Fr2K3Cl5 (C2/m)

This crystal was derived from Fr2Na3Br5 (C2/m; itself a constructed crystal) by replacing Br by Cl, then replacing Na by K.

The DFT code relaxed the cell in HSE06, with the DFT code's soft PAW datasets, plane waves to 480 eV, Gaussian smearing of 0.02 eV, and energies, forces and stresses corrected to twice the k-points along each axis by r2SCAN's change. A copy was also relaxed with r2SCAN and the machine-learned potential PET-MAD-S 1.6.

Computing times, on virtual CPUs of a shared Intel Xeon server
Method | k-points | One run
HSE06 | 4×4×4 | 2.2 min on 4 CPUs
r2SCAN | 6×6×6 | 2.6 min on 2 CPUs
DD-r2SCANH | 4×4×4 | 3.2 min on 4 CPUs
PET-MAD-S 1.6 | n/a | under 1 s on 1 CPU
One run is the wall time to compute the 10-atom cell from scratch, at fixed geometry with those k-points, plus any analysis of its bands, orbitals and charges, which differs between methods. One run of DD-r2SCANH leaves out the run for its permittivity. Semilocal runs correct the energies, forces and stresses of HSE06 for a coarse k-mesh, and a single run's time leaves them out.

The HSE06 k-mesh is coarse, which can put its gap about 0.05 eV off.

Band gap (eV): HSE06 gives 5.71, r2SCAN gives 5.10
Formation energy (eV/atom): HSE06 gives −2.032, r2SCAN gives −2.187, PET-MAD-S 1.6 gives −2.184
Volume per atom (Å³): HSE06 gives 38.17, r2SCAN gives 37.35, PET-MAD-S 1.6 gives 37.68
Bulk modulus (GPa): PET-MAD-S 1.6 gives 15
Harmonic-mean electron mass (m_e): r2SCAN gives 0.422
Shear modulus (GPa): PET-MAD-S 1.6 gives 6

In HSE06 the gap is direct. The hybrid DD-r2SCANH in a DFT program disagrees on the band gap, giving 8.00 eV.

At 0 K, HSE06 finds no imaginary vibration at the zone centre.

The crystal is monoclinic (C2/m). Its primitive cell in POSCAR format:
Fr2K3Cl5
1.0
0 -4.7196 0
-8.343 2.3598 0.1189
-1.4868 2.3598 -9.6714
K Cl Fr
3 5 2
Direct
0 0 0
0.6152 0.8541 0.3763
0.3848 0.1459 0.6237
0.5 0.5 0.5
0.802 0.9151 0.689
0.198 0.0849 0.311
0.586 0.2598 0.9122
0.414 0.7402 0.0878
0.8275 0.4237 0.2313
0.1725 0.5763 0.7687